Relaxed point defects in CeIn7B8O24 (R-3)

Each is one defect in a periodic cell, named by the atoms that it adds and removes. Nearby atoms may have rearranged, and its site needn't be the most stable one. Unless it was free, the lattice is the bulk crystal's, which may come from another functional.

One O vacancy (B16Ce2In14O47, net moment 2 μB), relaxed in r2SCAN:
79
Lattice="4.8712 8.4371 0 4.8712 -8.4371 0 19.4846 11.2495 -10.5704" pbc="T T T"
In 21.931 15.448 -10.558
Ce 19.459 11.132 -10.499
O 21.233 8.737 -9.446
O 20.873 5.596 -9.31
O 23.381 9.828 -9.255
O 26.244 10.971 -9.319
O 23.678 12.827 -9.298
O 20.839 14.044 -9.273
B 24.358 14.029 -9.326
O 23.679 15.219 -9.313
O 23.639 6.848 -9.212
B 22.004 9.857 -9.244
B 19.466 14.097 -9.179
O 21.221 17.011 -9.203
B 17.1 9.726 -9.118
O 21.336 11.044 -9.076
O 18.778 12.916 -9.066
O 18.452 9.671 -8.924
In 21.889 4.196 -7.96
In 17.055 4.237 -7.917
In 19.494 16.868 -7.937
In 19.673 8.259 -7.785
O 20.162 3.935 -6.787
B 21.744 7.241 -6.813
O 17.674 -0.108 -6.717
B 19.474 2.754 -6.667
O 17.692 5.851 -6.737
O 18.104 2.822 -6.573
O 15.268 4.074 -6.565
O 15.606 7.027 -6.605
B 16.993 7.03 -6.614
O 15.296 10.004 -6.617
O 15.275 1.682 -6.508
B 14.584 2.864 -6.54
O 17.733 8.178 -6.477
O 18.069 11.325 -6.538
O 17.271 14.41 -6.539
In 12.182 1.409 -5.287
In 17.031 1.456 -5.274
In 14.6 5.649 -5.253
Ce 9.877 5.7 -5.331
O 11.096 8.367 -4.093
O 11.11 0 -3.995
O 11.499 3.039 -3.997
O 16.396 5.424 -4.012
O 13.882 7.271 -4.042
B 14.604 8.457 -4.013
O 13.923 9.658 -4.009
O 13.928 1.236 -3.938
B 7.315 4.216 -3.93
O 8.692 4.21 -3.881
B 12.236 4.196 -3.879
O 13.609 4.214 -3.946
B 9.724 8.476 -3.925
O 11.491 11.46 -3.924
O 9.038 7.296 -3.807
O 11.552 5.375 -3.738
In 7.322 -1.398 -2.631
In 12.185 -1.395 -2.647
In 4.881 2.806 -2.634
In 9.749 2.814 -2.638
O 10.432 -1.684 -1.547
O 7.969 0.246 -1.509
B 9.759 -2.865 -1.391
B 7.279 1.422 -1.392
O 10.826 1.428 -1.438
B 12.196 1.426 -1.36
O 8.019 -5.818 -1.345
O 5.559 -4.028 -1.272
B 4.886 -2.823 -1.297
O 5.593 -1.632 -1.296
O 3.108 0.209 -1.27
O 5.903 1.4 -1.349
O 8.001 2.593 -1.294
O 5.568 4.381 -1.344
O 8.379 5.629 -1.322
O 8.387 -2.779 -1.242
In 4.914 -0.024 -0.006
In 7.316 4.23 -0.022
